Relaxed surfaces of CsLuO2 (P21/m)

Miller indices refer to the conventional cell with roughly a = 5.9 Å, b = 6.8 Å, c = 16.6 Å, beta = 100.7°. A slab's termination, or an adsorbate's site, needn't be the most stable one. Unless it was free, the lattice is the bulk crystal's, which may come from another functional.

A (001) slab (8 Cs, 8 Lu and 16 O atoms), relaxed in r2SCAN:
32
Lattice="5.9098 0 0 0 6.8208 0 0 0 32.7108" pbc="T T F"
Cs 0.002 3.13 8.445
Cs 2.877 5.599 8.461
O 3.966 3.448 10.443
O 0.974 1.701 10.498
O 0.983 5.063 10.479
O 3.917 6.775 10.533
Lu 4.903 1.664 11.475
Lu 1.946 0.021 11.643
Lu 1.981 3.38 11.62
Lu 4.906 5.096 11.665
O 2.993 1.695 12.663
O 5.908 3.388 12.744
O 2.903 5.096 12.726
O 5.897 6.816 12.741
Cs 1.114 5.091 14.746
Cs 4.679 1.722 14.758
Cs 1.697 1.68 17.965
Cs 4.043 5.133 17.952
O 5.818 1.686 19.985
O 2.825 3.406 19.97
O 5.728 5.106 20.047
O 2.813 6.798 19.967
Lu 3.815 1.686 21.046
Lu 0.866 3.431 21.067
Lu 0.83 6.791 21.091
Lu 3.818 5.074 21.236
O 1.829 1.652 22.232
O 4.804 3.364 22.178
O 1.838 5.112 22.213
O 4.755 0.037 22.268
Cs 5.844 2.189 24.25
Cs 2.81 6.54 24.266

A (001) slab (8 Cs, 8 Lu and 16 O atoms), relaxed in r2SCAN:
32
Lattice="5.9098 0 0 0 6.8208 0 0 0 29.564" pbc="T T F"
Cs 1.701 1.705 8.21
Cs 4.059 5.116 8.19
O 5.809 1.705 10.233
O 2.814 3.42 10.21
O 2.814 6.811 10.21
O 5.725 5.116 10.288
Lu 3.815 1.705 11.29
Lu 0.837 3.427 11.328
Lu 0.837 6.804 11.328
Lu 3.789 5.116 11.46
O 1.844 1.705 12.446
O 4.776 0.013 12.477
O 4.776 3.398 12.477
O 1.821 5.116 12.491
Cs 5.764 1.705 14.687
Cs 2.812 0 14.782
Cs 2.812 3.41 14.782
Cs 5.769 5.116 14.877
O 3.802 1.705 17.073
O 0.847 3.423 17.087
O 3.779 5.116 17.117
O 0.847 6.808 17.087
Lu 1.834 1.705 18.104
Lu 4.786 0.017 18.236
Lu 4.786 3.394 18.236
Lu 1.808 5.116 18.274
O 5.808 1.705 19.276
O 5.724 5.116 19.331
O 2.809 0.01 19.354
O 2.809 3.401 19.354
Cs 1.564 1.705 21.374
Cs 3.922 5.116 21.354

A (001) slab (16 Cs, 16 Lu and 32 O atoms), relaxed in r2SCAN with the first 36 atoms held:
64
Lattice="5.9098 0 0 0 6.8208 0 0 0 45.8948" pbc="T T F"
Cs 5.764 1.705 14.687
Cs 2.812 0 14.782
Cs 2.812 3.41 14.782
Cs 5.769 5.116 14.877
O 3.802 1.705 17.073
O 0.847 3.423 17.087
O 3.779 5.116 17.117
O 0.847 6.808 17.087
Lu 1.834 1.705 18.104
Lu 4.786 0.017 18.236
Lu 4.786 3.394 18.236
Lu 1.808 5.116 18.274
O 5.808 1.705 19.276
O 5.724 5.116 19.331
O 2.809 0.01 19.354
O 2.809 3.401 19.354
Cs 1.564 1.705 21.374
Cs 3.922 5.116 21.354
Cs 4.513 1.705 24.541
Cs 0.961 5.116 24.521
O 5.626 3.42 26.541
O 5.626 6.811 26.541
O 2.711 1.705 26.564
O 2.626 5.116 26.619
Lu 0.717 1.705 27.62
Lu 3.649 3.427 27.659
Lu 3.649 6.804 27.659
Lu 0.691 5.116 27.791
O 1.678 0.013 28.808
O 4.656 1.705 28.777
O 1.678 3.398 28.808
O 4.632 5.116 28.822
Cs 2.665 1.705 31.018
Cs 5.623 0 31.113
Cs 5.623 3.41 31.113
Cs 2.671 5.116 31.207
Cs 1.701 1.705 8.21
Cs 4.059 5.116 8.19
O 5.809 1.705 10.233
O 2.814 3.42 10.21
O 2.814 6.811 10.21
O 5.725 5.116 10.288
Lu 3.815 1.705 11.29
Lu 0.837 3.427 11.328
Lu 0.837 6.804 11.328
Lu 3.789 5.116 11.46
O 1.844 1.705 12.446
O 4.776 0.013 12.477
O 4.776 3.398 12.477
O 1.821 5.116 12.491
O 0.704 1.705 33.403
O 3.659 3.423 33.418
O 0.68 5.116 33.448
O 3.659 6.808 33.418
Lu 4.645 1.705 34.435
Lu 1.688 0.017 34.567
Lu 1.688 3.394 34.567
Lu 4.62 5.116 34.605
O 2.71 1.705 35.606
O 5.62 0.01 35.684
O 5.62 3.401 35.684
O 2.626 5.116 35.662
Cs 4.375 1.705 37.705
Cs 0.823 5.116 37.684
